Relaxed surfaces of PdPtAlGa (P21)

Miller indices refer to the conventional cell with roughly a = 4.9 Å, b = 4.9 Å, c = 4.9 Å, beta = 89.5°. A slab's termination, or an adsorbate's site, needn't be the most stable one. Unless it was free, the lattice is the bulk crystal's, which may come from another functional.

A (100) slab (6 Al, 6 Ga, 6 Pd and 6 Pt atoms), relaxed in r2SCAN:
24
Lattice="4.8842 0 0 0 4.8877 0 0 0 27.4589" pbc="T T F"
Ga 0.804 0.585 7.225
Pt 1.663 2.968 7.357
Al 4.102 2.918 8.042
Pd 3.213 0.496 8.068
Pd 0.729 4.479 9.627
Al 1.724 2.019 9.653
Pt 4.176 2.008 10.537
Ga 3.218 4.475 10.481
Ga 0.782 0.551 12.088
Pt 1.751 3.019 12.054
Pd 3.189 0.574 12.994
Al 4.171 2.979 12.96
Al 1.728 2.097 14.499
Pd 0.747 4.503 14.465
Pt 4.193 2.058 15.405
Ga 3.224 4.526 15.371
Pt 1.734 3.069 16.922
Ga 0.776 0.602 16.978
Pd 3.171 0.598 17.832
Al 4.166 3.057 17.806
Al 1.66 2.158 19.417
Pd 0.771 4.581 19.391
Pt 4.105 2.109 20.102
Ga 3.246 4.492 20.234

A (001) slab (6 Al, 6 Ga, 6 Pd and 6 Pt atoms), relaxed in r2SCAN with the first 8 atoms held:
24
Lattice="4.8842 0 0 0 4.8882 0 0 0 27.4956" pbc="T T F"
Ga 3.223 3.137 12.048
Pd 0.733 4.083 12.027
Pd 3.175 0.617 13.01
Ga 0.781 1.563 12.99
Pt 4.179 3.073 14.457
Al 1.706 4.016 14.522
Al 4.148 0.636 15.404
Pt 1.737 1.579 15.468
Ga 3.062 3.141 7.274
Pd 0.697 4.029 7.302
Ga 0.778 1.559 7.996
Pd 3.192 0.675 8.088
Pt 4.151 3.102 9.618
Al 1.698 4.076 9.645
Al 4.138 0.676 10.498
Pt 1.712 1.624 10.564
Ga 3.223 3.097 16.945
Pd 0.756 4.059 16.945
Pd 3.191 0.572 17.828
Ga 0.748 1.569 17.835
Pt 4.157 3.078 19.36
Al 1.712 3.95 19.566
Al 4.231 0.628 20.183
Pt 1.755 1.493 20.174

A (010) slab (6 Al, 6 Ga, 6 Pd and 6 Pt atoms), relaxed in r2SCAN with the first 8 atoms held:
24
Lattice="4.8882 0 0 -0.0472 4.8874 0 0 0 27.4948" pbc="T T F"
Pd 0.711 0.491 12.024
Ga 3.184 4.417 12.072
Pt 3.168 1.938 13.028
Al 0.731 2.885 12.997
Ga 1.657 0.471 14.514
Pd 4.13 4.396 14.466
Al 4.11 2.003 15.44
Pt 1.673 2.949 15.471
Pd 0.645 0.399 7.285
Ga 2.996 4.389 7.285
Pt 3.182 1.951 8.131
Al 0.726 2.831 8.074
Ga 1.667 0.489 9.648
Pd 4.109 4.382 9.632
Al 4.099 1.994 10.54
Pt 1.654 2.955 10.577
Pd 0.729 0.501 16.944
Ga 3.17 4.431 16.976
Pt 3.18 1.938 17.832
Al 0.706 2.926 17.832
Pd 4.102 4.466 19.389
Ga 1.678 0.442 19.737
Pt 1.653 2.899 20.136
Al 4.172 2.044 20.162

A (102) slab (10 Al, 10 Ga, 10 Pd and 10 Pt atoms), relaxed in r2SCAN:
40
Lattice="4.8842 0 0 0 10.8878 0 0 0 23.7034" pbc="T T F"
Ga 0.671 8.209 7.098
Pt 1.792 2.754 7.298
Al 4.202 1.936 7.423
Pd 0.701 5.707 7.42
Al 1.789 0.251 7.466
Ga 3.161 4.898 7.508
Pd 3.102 7.465 7.586
Pt 4.203 10.279 7.829
Ga 0.756 3.864 9.294
Pt 1.739 9.352 9.362
Al 1.7 6.725 9.543
Pd 0.739 1.291 9.634
Al 4.15 8.461 9.697
Pd 3.205 3.012 9.817
Ga 3.227 0.473 10.04
Pt 4.145 5.866 9.95
Pt 1.741 4.968 11.469
Ga 0.794 10.361 11.564
Pd 0.772 7.812 11.73
Al 1.731 2.351 11.817
Al 4.173 4.104 11.887
Pd 3.214 9.531 11.973
Ga 3.236 6.982 12.139
Pt 4.183 1.487 12.235
Ga 0.785 5.982 13.663
Pt 1.702 0.589 13.753
Pd 0.763 3.443 13.886
Al 1.708 8.882 14.007
Pd 3.181 5.164 14.069
Al 4.142 10.618 14.16
Pt 4.181 7.99 14.342
Ga 3.198 2.591 14.409
Pt 1.761 7.064 15.875
Pd 0.66 9.878 16.118
Ga 0.719 1.557 16.196
Al 4.231 6.204 16.237
Pd 3.143 0.748 16.284
Al 1.76 4.52 16.28
Pt 4.234 3.701 16.405
Ga 3.113 9.134 16.605
